Relaxed surfaces of Ta2Pd3Te5 (Pnma)

Miller indices refer to the conventional cell with roughly a = 14.2 Å, b = 3.7 Å, c = 18.8 Å. A slab's termination, or an adsorbate's site, needn't be the most stable one. Unless it was free, the lattice is the bulk crystal's, which may come from another functional.

A (100) slab (12 Pd, 8 Ta and 20 Te atoms), relaxed in RPBE:
40
Lattice="3.7289 0 0 0 18.6329 0 0 0 26.2574" pbc="T T F"
Te 0.932 2.655 5.979
Te 0.932 17.384 5.979
Te 2.797 6.745 6.17
Te 2.797 13.294 6.171
Te 0.932 10.02 6.589
Pd 0.932 5.03 7.229
Pd 0.932 15.009 7.228
Pd 0.932 0.703 7.786
Ta 2.797 3.049 8.145
Ta 2.797 16.99 8.145
Ta 0.932 7.674 8.181
Ta 0.932 12.365 8.181
Pd 2.797 10.02 8.539
Pd 2.797 5.693 9.098
Pd 2.797 14.346 9.097
Te 2.797 0.703 9.737
Te 0.932 3.978 10.156
Te 0.932 16.061 10.156
Te 2.797 8.068 10.347
Te 2.797 11.971 10.347
Te 0.932 6.662 15.91
Te 0.932 10.565 15.911
Te 2.797 2.571 16.102
Te 2.797 14.655 16.102
Te 0.932 17.93 16.521
Pd 0.932 4.287 17.16
Pd 0.932 12.94 17.16
Pd 0.932 8.613 17.718
Ta 0.932 1.643 18.112
Ta 2.797 6.268 18.077
Ta 2.797 10.959 18.077
Ta 0.932 15.584 18.112
Pd 2.797 17.93 18.471
Pd 2.797 3.624 19.029
Pd 2.797 13.603 19.029
Te 2.797 8.613 19.669
Te 0.932 5.339 20.087
Te 0.932 11.888 20.087
Te 2.797 1.249 20.278
Te 2.797 15.978 20.278

A (100) slab with H added as an adsorbate (1 H, 24 Pd, 16 Ta and 40 Te atoms), relaxed in RPBE with the first 40 atoms held:
81
Lattice="7.4577 0 0 0 18.6329 0 0 0 26.2574" pbc="T T F"
Te 0.932 2.655 4.729
Te 4.661 2.655 4.729
Te 0.932 17.384 4.729
Te 4.661 17.384 4.729
Te 2.797 6.745 4.92
Te 6.526 6.745 4.92
Te 2.797 13.294 4.921
Te 6.526 13.294 4.921
Te 0.932 10.02 5.339
Te 4.661 10.02 5.339
Pd 0.932 5.03 5.979
Pd 4.661 5.03 5.979
Pd 0.932 15.009 5.978
Pd 4.661 15.009 5.978
Pd 0.932 0.703 6.536
Pd 4.661 0.703 6.536
Ta 2.797 3.049 6.895
Ta 6.526 3.049 6.895
Ta 0.932 7.674 6.931
Ta 4.661 7.674 6.931
Ta 0.932 12.365 6.931
Ta 4.661 12.365 6.931
Ta 2.797 16.99 6.895
Ta 6.526 16.99 6.895
Pd 2.797 10.02 7.289
Pd 6.526 10.02 7.289
Pd 2.797 5.693 7.848
Pd 6.526 5.693 7.848
Pd 2.797 14.346 7.847
Pd 6.526 14.346 7.847
Te 2.797 0.703 8.487
Te 6.526 0.703 8.487
Te 0.932 3.978 8.906
Te 4.661 3.978 8.906
Te 0.932 16.061 8.906
Te 4.661 16.061 8.906
Te 2.797 8.068 9.097
Te 6.526 8.068 9.097
Te 2.797 11.971 9.097
Te 6.526 11.971 9.097
Te 0.932 6.664 14.435
Te 4.661 6.659 14.431
Te 0.932 10.574 14.418
Te 4.661 10.555 14.409
Te 2.793 2.575 14.623
Te 6.529 2.575 14.623
Te 2.775 14.653 14.578
Te 6.547 14.653 14.578
Te 0.932 17.935 15.046
Te 4.661 17.958 15.002
Pd 4.661 12.941 15.626
Pd 0.932 4.287 15.683
Pd 4.661 4.285 15.679
Pd 0.932 12.949 15.686
Pd 0.932 8.628 16.232
Pd 4.661 8.618 16.231
Ta 4.661 15.595 16.518
Ta 0.932 1.647 16.637
Ta 4.661 1.652 16.629
Ta 2.797 6.274 16.597
Ta 6.525 6.274 16.597
Ta 2.806 10.954 16.576
Ta 6.516 10.954 16.576
Ta 0.932 15.59 16.628
Pd 2.805 17.905 16.99
Pd 6.517 17.905 16.99
Pd 2.825 13.631 17.535
Pd 6.497 13.631 17.535
Pd 2.798 3.627 17.555
Pd 6.524 3.627 17.555
Te 2.796 8.624 18.182
Te 6.526 8.624 18.182
H 0.932 15.908 18.492
Te 0.932 5.349 18.605
Te 4.661 5.348 18.607
Te 0.932 11.923 18.57
Te 4.661 11.872 18.587
Te 2.797 1.245 18.79
Te 6.525 1.245 18.79
Te 2.984 15.976 18.798
Te 6.338 15.976 18.798

A (100) slab with H added as an adsorbate (1 H, 24 Pd, 16 Ta and 40 Te atoms), relaxed in RPBE with the first 40 atoms held:
81
Lattice="7.4577 0 0 0 18.6329 0 0 0 26.2574" pbc="T T F"
Te 0.932 2.655 4.729
Te 4.661 2.655 4.729
Te 0.932 17.384 4.729
Te 4.661 17.384 4.729
Te 2.797 6.745 4.92
Te 6.526 6.745 4.92
Te 2.797 13.294 4.921
Te 6.526 13.294 4.921
Te 0.932 10.02 5.339
Te 4.661 10.02 5.339
Pd 0.932 5.03 5.979
Pd 4.661 5.03 5.979
Pd 0.932 15.009 5.978
Pd 4.661 15.009 5.978
Pd 0.932 0.703 6.536
Pd 4.661 0.703 6.536
Ta 2.797 3.049 6.895
Ta 6.526 3.049 6.895
Ta 0.932 7.674 6.931
Ta 4.661 7.674 6.931
Ta 0.932 12.365 6.931
Ta 4.661 12.365 6.931
Ta 2.797 16.99 6.895
Ta 6.526 16.99 6.895
Pd 2.797 10.02 7.289
Pd 6.526 10.02 7.289
Pd 2.797 5.693 7.848
Pd 6.526 5.693 7.848
Pd 2.797 14.346 7.847
Pd 6.526 14.346 7.847
Te 2.797 0.703 8.487
Te 6.526 0.703 8.487
Te 0.932 3.978 8.906
Te 4.661 3.978 8.906
Te 0.932 16.061 8.906
Te 4.661 16.061 8.906
Te 2.797 8.068 9.097
Te 6.526 8.068 9.097
Te 2.797 11.971 9.097
Te 6.526 11.971 9.097
Te 0.932 6.712 14.442
Te 4.661 6.737 14.46
Te 0.932 10.595 14.508
Te 4.661 10.639 14.516
Te 2.802 2.612 14.588
Te 6.52 2.612 14.588
Te 2.813 14.678 14.667
Te 6.509 14.678 14.667
Te 0.932 17.999 14.967
Te 4.661 17.951 15.037
Pd 0.932 4.318 15.656
Pd 4.661 4.33 15.656
Pd 0.932 12.959 15.689
Pd 4.661 12.99 15.826
Pd 0.932 8.622 16.293
Pd 4.661 8.67 16.3
Ta 0.932 1.688 16.595
Ta 4.661 1.686 16.603
Ta 2.795 6.295 16.604
Ta 6.527 6.295 16.604
Ta 0.932 15.7 16.616
Ta 2.782 10.953 16.686
Ta 6.54 10.953 16.686
Ta 4.661 15.64 16.675
Pd 2.771 17.973 16.956
Pd 6.551 17.973 16.956
H 0.932 13.935 17.449
Pd 2.799 3.656 17.527
Pd 6.523 3.656 17.527
Pd 2.717 13.587 17.708
Pd 6.605 13.587 17.708
Te 2.799 8.603 18.253
Te 6.523 8.603 18.253
Te 0.932 5.344 18.609
Te 4.661 5.355 18.608
Te 4.661 11.971 18.679
Te 2.795 1.283 18.767
Te 6.527 1.283 18.767
Te 0.932 11.666 18.784
Te 2.801 16.063 18.808
Te 6.521 16.063 18.808

A (100) slab with H added as an adsorbate (1 H, 24 Pd, 16 Ta and 40 Te atoms), relaxed in RPBE with the first 40 atoms held:
81
Lattice="7.4577 0 0 0 18.6329 0 0 0 26.2574" pbc="T T F"
Te 0.932 2.655 4.729
Te 4.661 2.655 4.729
Te 0.932 17.384 4.729
Te 4.661 17.384 4.729
Te 2.797 6.745 4.92
Te 6.526 6.745 4.92
Te 2.797 13.294 4.921
Te 6.526 13.294 4.921
Te 0.932 10.02 5.339
Te 4.661 10.02 5.339
Pd 0.932 5.03 5.979
Pd 4.661 5.03 5.979
Pd 0.932 15.009 5.978
Pd 4.661 15.009 5.978
Pd 0.932 0.703 6.536
Pd 4.661 0.703 6.536
Ta 2.797 3.049 6.895
Ta 6.526 3.049 6.895
Ta 0.932 7.674 6.931
Ta 4.661 7.674 6.931
Ta 0.932 12.365 6.931
Ta 4.661 12.365 6.931
Ta 2.797 16.99 6.895
Ta 6.526 16.99 6.895
Pd 2.797 10.02 7.289
Pd 6.526 10.02 7.289
Pd 2.797 5.693 7.848
Pd 6.526 5.693 7.848
Pd 2.797 14.346 7.847
Pd 6.526 14.346 7.847
Te 2.797 0.703 8.487
Te 6.526 0.703 8.487
Te 0.932 3.978 8.906
Te 4.661 3.978 8.906
Te 0.932 16.061 8.906
Te 4.661 16.061 8.906
Te 2.797 8.068 9.097
Te 6.526 8.068 9.097
Te 2.797 11.971 9.097
Te 6.526 11.971 9.097
Te 0.932 6.679 14.522
Te 4.661 6.668 14.535
Te 0.932 10.588 14.525
Te 4.661 10.602 14.537
Te 2.81 2.56 14.788
Te 6.512 2.56 14.788
Te 2.809 14.707 14.788
Te 6.513 14.707 14.788
Te 0.932 17.948 15.051
Te 4.661 17.954 15.422
Pd 0.932 4.305 15.772
Pd 4.661 4.299 15.816
Pd 0.932 12.963 15.774
Pd 4.661 12.97 15.817
Pd 0.932 8.633 16.327
Pd 4.661 8.634 16.329
Ta 2.787 6.305 16.694
Ta 6.535 6.305 16.694
Ta 2.788 10.965 16.697
Ta 6.534 10.965 16.697
Ta 0.932 1.685 16.778
Ta 0.932 15.583 16.779
Ta 4.661 1.705 16.865
Ta 4.661 15.567 16.862
Pd 2.578 17.952 17.248
Pd 6.744 17.952 17.248
Pd 2.769 3.679 17.682
Pd 6.553 3.679 17.682
Pd 2.771 13.592 17.682
Pd 6.551 13.592 17.682
H 0.932 17.953 17.884
Te 2.797 8.634 18.288
Te 6.525 8.634 18.288
Te 0.932 5.414 18.731
Te 4.661 5.388 18.705
Te 0.932 11.857 18.732
Te 4.661 11.883 18.708
Te 2.801 1.355 19.002
Te 6.521 1.355 19.002
Te 2.802 15.916 19.001
Te 6.52 15.916 19.001

A (100) slab with O2H added as an adsorbate (1 H, 2 O, 24 Pd, 16 Ta and 40 Te atoms), relaxed in RPBE with the first 40 atoms held:
83
Lattice="7.4577 0 0 0 18.6329 0 0 0 26.2574" pbc="T T F"
Te 0.932 2.655 4.729
Te 4.661 2.655 4.729
Te 0.932 17.384 4.729
Te 4.661 17.384 4.729
Te 2.797 6.745 4.92
Te 6.526 6.745 4.92
Te 2.797 13.294 4.921
Te 6.526 13.294 4.921
Te 0.932 10.02 5.339
Te 4.661 10.02 5.339
Pd 0.932 5.03 5.979
Pd 4.661 5.03 5.979
Pd 0.932 15.009 5.978
Pd 4.661 15.009 5.978
Pd 0.932 0.703 6.536
Pd 4.661 0.703 6.536
Ta 2.797 3.049 6.895
Ta 6.526 3.049 6.895
Ta 0.932 7.674 6.931
Ta 4.661 7.674 6.931
Ta 0.932 12.365 6.931
Ta 4.661 12.365 6.931
Ta 2.797 16.99 6.895
Ta 6.526 16.99 6.895
Pd 2.797 10.02 7.289
Pd 6.526 10.02 7.289
Pd 2.797 5.693 7.848
Pd 6.526 5.693 7.848
Pd 2.797 14.346 7.847
Pd 6.526 14.346 7.847
Te 2.797 0.703 8.487
Te 6.526 0.703 8.487
Te 0.932 3.978 8.906
Te 4.661 3.978 8.906
Te 0.932 16.061 8.906
Te 4.661 16.061 8.906
Te 2.797 8.068 9.097
Te 6.526 8.068 9.097
Te 2.797 11.971 9.097
Te 6.526 11.971 9.097
Te 4.778 6.571 14.34
Te 4.778 10.596 14.339
Te 1.072 6.654 14.435
Te 1.071 10.514 14.434
Te 2.919 2.53 14.589
Te 6.664 2.542 14.594
Te 2.92 14.637 14.59
Te 6.664 14.626 14.593
Te 1.059 17.9 15.013
Te 4.788 17.9 15.008
Pd 4.782 4.244 15.648
Pd 1.067 12.9 15.649
Pd 4.783 12.923 15.645
Pd 1.068 4.268 15.652
Pd 4.853 8.584 16.065
Pd 1.079 8.585 16.311
Ta 1.063 1.613 16.602
Ta 4.789 1.609 16.603
Ta 2.942 6.237 16.57
Ta 6.622 6.243 16.552
Ta 2.944 10.927 16.568
Ta 6.621 10.92 16.551
Ta 1.062 15.556 16.601
Ta 4.79 15.56 16.601
Pd 2.926 17.9 16.962
Pd 6.65 17.9 16.963
Pd 2.918 3.591 17.523
Pd 6.662 3.594 17.513
Pd 2.921 13.576 17.519
Pd 6.66 13.573 17.512
Te 6.532 8.58 18.141
Te 3.072 8.58 18.186
Te 1.066 5.336 18.563
Te 4.794 5.272 18.582
Te 1.066 11.837 18.559
Te 4.793 11.891 18.581
Te 2.929 1.216 18.771
Te 6.657 1.221 18.769
Te 2.929 15.95 18.769
Te 6.656 15.946 18.768
O 1.371 8.577 19.728
O 1.835 8.339 21.086
H 1.884 9.251 21.436

A (100) slab (24 Pd, 16 Ta and 40 Te atoms), relaxed in RPBE with the first 40 atoms held:
80
Lattice="7.4577 0 0 0 18.6329 0 0 0 26.2574" pbc="T T F"
Te 0.932 2.655 4.729
Te 4.661 2.655 4.729
Te 0.932 17.384 4.729
Te 4.661 17.384 4.729
Te 2.797 6.745 4.92
Te 6.526 6.745 4.92
Te 2.797 13.294 4.921
Te 6.526 13.294 4.921
Te 0.932 10.02 5.339
Te 4.661 10.02 5.339
Pd 0.932 5.03 5.979
Pd 4.661 5.03 5.979
Pd 0.932 15.009 5.978
Pd 4.661 15.009 5.978
Pd 0.932 0.703 6.536
Pd 4.661 0.703 6.536
Ta 2.797 3.049 6.895
Ta 6.526 3.049 6.895
Ta 0.932 7.674 6.931
Ta 4.661 7.674 6.931
Ta 0.932 12.365 6.931
Ta 4.661 12.365 6.931
Ta 2.797 16.99 6.895
Ta 6.526 16.99 6.895
Pd 2.797 10.02 7.289
Pd 6.526 10.02 7.289
Pd 2.797 5.693 7.848
Pd 6.526 5.693 7.848
Pd 2.797 14.346 7.847
Pd 6.526 14.346 7.847
Te 2.797 0.703 8.487
Te 6.526 0.703 8.487
Te 0.932 3.978 8.906
Te 4.661 3.978 8.906
Te 0.932 16.061 8.906
Te 4.661 16.061 8.906
Te 2.797 8.068 9.097
Te 6.526 8.068 9.097
Te 2.797 11.971 9.097
Te 6.526 11.971 9.097
Te 0.756 6.316 14.43
Te 4.482 6.317 14.427
Te 0.756 10.219 14.427
Te 4.483 10.217 14.426
Te 2.623 2.227 14.625
Te 6.348 2.225 14.622
Te 2.623 14.312 14.618
Te 6.347 14.313 14.618
Te 0.756 17.589 15.044
Te 4.486 17.587 15.05
Pd 0.754 3.941 15.679
Pd 4.486 3.943 15.683
Pd 0.756 12.596 15.672
Pd 4.485 12.594 15.675
Pd 0.757 8.268 16.236
Pd 4.485 8.267 16.235
Ta 0.756 1.3 16.636
Ta 4.486 1.301 16.639
Ta 2.619 5.924 16.596
Ta 6.349 5.923 16.594
Ta 2.619 10.615 16.59
Ta 6.35 10.612 16.592
Ta 0.756 15.24 16.627
Ta 4.486 15.238 16.632
Pd 2.619 17.589 16.997
Pd 6.352 17.587 16.998
Pd 2.619 3.281 17.55
Pd 2.619 13.258 17.544
Pd 6.352 13.257 17.543
Pd 6.351 3.282 17.554
Te 2.621 8.272 18.184
Te 6.347 8.267 18.186
Te 0.755 4.998 18.612
Te 4.485 4.999 18.606
Te 0.757 11.543 18.605
Te 4.485 11.543 18.6
Te 2.62 0.909 18.804
Te 6.35 0.907 18.803
Te 2.62 15.632 18.796
Te 6.35 15.629 18.797
